Relaxed structures: Fm-3m Pt(100) on P4/nmm LaOBr(001)

9 cells of Pt(100) on 4 of LaOBr(001), with [01-1] along [100]; the film is strained by −0.7% and −0.7% in the plane and +1.3% along its normal. The learned potential PET-MAD placed the film on the substrate, for up to three pairs of terminations. DFT then relaxed up to 6 Å on each side of the interface, with the rest of the substrate held and the rest of the film rigid, and the same atoms of each slab alone.

The interface (Br24La24O24Pt54), relaxed in r2SCAN+rVV10:
126
Lattice="8.2866 0 0 0 8.2866 0 0 0 46.08" pbc="T T F"
Br 2.07 0.003 6.835
Br 6.214 0.003 6.835
Br 2.07 4.146 6.835
Br 6.214 4.146 6.835
La 0.003 2.072 8.424
La 4.147 2.072 8.424
La 0.003 6.215 8.424
La 4.147 6.215 8.424
O 0.007 0.002 9.62
O 4.15 0.002 9.62
O 2.076 2.072 9.618
O 6.22 2.072 9.618
O 0.007 4.145 9.62
O 4.15 4.145 9.62
O 2.076 6.216 9.618
O 6.22 6.216 9.618
La 2.073 0.003 10.821
La 6.216 0.003 10.821
La 2.073 4.146 10.821
La 6.216 4.146 10.821
Br 0 2.072 12.313
Br 4.143 2.072 12.313
Br 0 6.215 12.313
Br 4.143 6.215 12.313
Br 2.072 0 14.338
Br 6.215 0 14.338
Br 2.072 4.143 14.338
Br 6.215 4.143 14.338
La 0 2.072 15.831
La 4.143 2.072 15.831
La 0 6.215 15.831
La 4.143 6.215 15.831
O 0 0 17.026
O 4.143 0 17.026
O 2.072 2.072 17.026
O 6.215 2.072 17.026
O 0 4.143 17.026
O 4.143 4.143 17.026
O 2.072 6.215 17.026
O 6.215 6.215 17.026
La 2.072 0 18.22
La 6.215 0 18.22
La 2.072 4.143 18.22
La 6.215 4.143 18.22
Br 0 2.072 19.714
Br 4.143 2.072 19.714
Br 0 6.215 19.714
Br 4.143 6.215 19.714
Br 2.072 0 21.739
Br 6.215 0 21.739
Br 2.072 4.143 21.739
Br 6.215 4.143 21.739
La 4.154 2.081 23.215
La 8.278 2.081 23.215
La 4.153 6.205 23.215
La 8.278 6.205 23.215
O 4.157 0 24.367
O 8.274 0 24.367
O 2.072 2.085 24.367
O 6.216 2.084 24.442
O 4.156 4.143 24.442
O 8.275 4.143 24.442
O 2.072 6.202 24.367
O 6.216 6.203 24.442
La 2.072 0 25.552
La 6.216 0 25.606
La 2.072 4.143 25.606
La 6.216 4.143 25.672
Br 0.067 2.006 26.987
Br 4.079 2.006 26.986
Br 0.067 6.281 26.987
Br 4.078 6.28 26.987
Pt 0.683 1.398 29.435
Pt 3.474 1.399 29.436
Pt 0.683 6.894 29.435
Pt 3.473 6.895 29.435
Pt 6.221 4.146 29.493
Pt 6.221 1.377 29.562
Pt 0.704 4.146 29.562
Pt 3.452 4.146 29.563
Pt 6.221 6.915 29.562
Pt 2.077 0.002 31.372
Pt 4.809 0.003 31.496
Pt 7.633 0.003 31.495
Pt 2.078 2.734 31.496
Pt 4.84 2.765 31.5
Pt 7.602 2.765 31.499
Pt 4.84 5.528 31.499
Pt 7.602 5.527 31.499
Pt 2.078 5.558 31.496
Pt 0.707 1.373 33.462
Pt 3.448 1.373 33.462
Pt 6.221 1.379 33.456
Pt 0.701 4.146 33.456
Pt 3.454 4.146 33.456
Pt 6.221 4.146 33.482
Pt 0.707 6.919 33.462
Pt 3.448 6.919 33.462
Pt 6.221 6.913 33.456
Pt 2.077 0.003 35.43
Pt 4.84 0.003 35.43
Pt 7.602 0.003 35.43
Pt 2.077 2.765 35.43
Pt 4.84 2.765 35.43
Pt 7.602 2.765 35.43
Pt 2.077 5.527 35.43
Pt 4.84 5.527 35.43
Pt 7.602 5.527 35.43
Pt 0.697 1.383 37.413
Pt 3.459 1.383 37.413
Pt 6.221 1.383 37.413
Pt 0.697 4.145 37.413
Pt 3.459 4.145 37.413
Pt 6.221 4.145 37.413
Pt 0.697 6.908 37.413
Pt 3.459 6.908 37.413
Pt 6.221 6.908 37.413
Pt 2.078 0.005 39.348
Pt 4.84 0.005 39.348
Pt 7.603 0.005 39.348
Pt 2.078 2.767 39.348
Pt 4.84 2.767 39.348
Pt 7.603 2.767 39.348
Pt 2.078 5.529 39.348
Pt 4.84 5.529 39.348
Pt 7.603 5.529 39.348

The strained slab of Fm-3m Pt(100) alone (Pt54), relaxed in r2SCAN+rVV10:
54
Lattice="8.2866 0 0 0 8.2866 0 0 0 23.04" pbc="T T F"
Pt 0.7 1.382 6.612
Pt 3.462 1.382 6.612
Pt 6.224 1.382 6.612
Pt 0.699 4.144 6.612
Pt 3.462 4.144 6.612
Pt 6.224 4.144 6.612
Pt 0.699 6.906 6.612
Pt 3.462 6.906 6.612
Pt 6.224 6.906 6.612
Pt 2.081 0.001 8.562
Pt 4.843 0.001 8.562
Pt 7.605 0.001 8.562
Pt 2.081 2.763 8.563
Pt 4.843 2.763 8.562
Pt 7.605 2.763 8.562
Pt 2.081 5.525 8.562
Pt 4.843 5.525 8.562
Pt 7.605 5.525 8.562
Pt 0.699 1.381 10.535
Pt 3.462 1.381 10.535
Pt 6.224 1.381 10.535
Pt 0.699 4.143 10.535
Pt 3.461 4.143 10.535
Pt 6.224 4.143 10.535
Pt 0.699 6.905 10.535
Pt 3.462 6.906 10.535
Pt 6.224 6.905 10.535
Pt 2.08 2.761 12.508
Pt 4.843 2.761 12.508
Pt 7.605 2.761 12.508
Pt 2.08 5.523 12.508
Pt 4.843 5.523 12.508
Pt 7.605 5.523 12.508
Pt 2.08 8.286 12.508
Pt 4.843 8.286 12.508
Pt 7.605 8.286 12.508
Pt 0.699 1.38 14.492
Pt 3.462 1.38 14.492
Pt 6.224 1.38 14.492
Pt 0.699 4.142 14.492
Pt 3.462 4.142 14.492
Pt 6.224 4.142 14.492
Pt 0.699 6.904 14.492
Pt 3.462 6.904 14.492
Pt 6.224 6.904 14.492
Pt 2.081 0.001 16.427
Pt 4.843 0.001 16.427
Pt 7.606 0.001 16.427
Pt 2.081 2.763 16.427
Pt 4.843 2.763 16.427
Pt 7.606 2.763 16.427
Pt 2.081 5.525 16.427
Pt 4.843 5.525 16.427
Pt 7.606 5.525 16.427
